SrPdNi4 (P-6m2)

SrPdNi4 was modelled from SrPtCu4 (P-6m2; itself a constructed crystal) by replacing Cu by Ni, then replacing Pt by Pd.

How was it computed?
We optimised the atoms and lattice with plane-wave r2SCAN in VASP, keeping the symmetry. We then ran OFR2 (VASP) on the result. For comparison we relaxed it with PBEsol (VASP) and the machine-learned potential PET-OMat-S.

Computing times, on virtual CPUs of a shared Intel Xeon server
Method | k-points | One run
r2SCAN (VASP) | 9×9×10 | not given
PBEsol (VASP) | 9×9×10 | not given
OFR2 (VASP) | 9×9×10 | not given
PET-OMat-S | n/a | under 1 s on 1 CPU
PBEsol+DMFT (w2dynamics) | 14×12×12 | 22 min on 8 CPUs
One run is the wall time to compute the 6-atom cell from scratch, at fixed geometry with those k-points, plus any analysis of its bands, orbitals and charges, which differs between methods. DMFT's k-points and times are for primitive cells, which can have fewer atoms, and one run covers its bands and all the iterations of its loop.

r2SCAN tends to overstate a metal's moments. OFR2 is an orbital-free form of r2SCAN, made for metals, which takes the density's Laplacian in place of the kinetic energy density. The density of states is a broadened average over interpolated bands, and can be 20% or more from the value at the Fermi level itself. Bulk SrPdNi4 was computed with parallel spins. At its relaxed geometry under PBEsol, the lower of two antiparallel starts ends within 15 meV per magnetic atom, so the true order is left open. That test may not hold for r2SCAN, which finds much larger moments.

Where are the atoms?
The crystal is hexagonal (P-6m2). Its primitive cell in extended XYZ format, in Å:
6
Lattice="5.1305 0 0 -2.5652 4.4431 0 0 0 4.0077" pbc="T T T"
Ni 2.565 1.481 0
Ni 1.346 2.185 2.004
Ni 3.784 2.185 2.004
Ni 2.565 0.073 2.004
Sr 0 0 0
Pd 0 2.962 0

What does the calculation predict?
Property | r2SCAN | PBEsol | PET-OMat-S | OFR2
Formation energy (eV/atom) | −0.060 | −0.049 | −0.078 | n/a
Spin moment per atom (μB) | 0.42 | 0.34 | n/a | 0.38
Volume per atom (Å³) | 15.23 | 14.82 | 15.42 | n/a
Bulk modulus (GPa) | n/a | n/a | 109 | n/a
Density of states at E_F (states/eV per atom) | 0.83 | 1.15 | n/a | 0.98

It has no band gap in r2SCAN, and the states at the Fermi level are mainly Ni d. Dynamical mean-field theory (PBEsol+DMFT in w2dynamics; U = 8.5 eV and J = 0.93 eV on Ni d; U = 5.1 eV and J = 0.7 eV on Pd d) describes the paramagnet at 600 K. Such results depend on U and J. The paramagnet is a Fermi liquid. It has a mass enhancement of 2.9 and no large unscreened d moment.

What is known of its stability?
At 0 K, PET-OMat-S finds no imaginary vibration in a supercell of 48 atoms.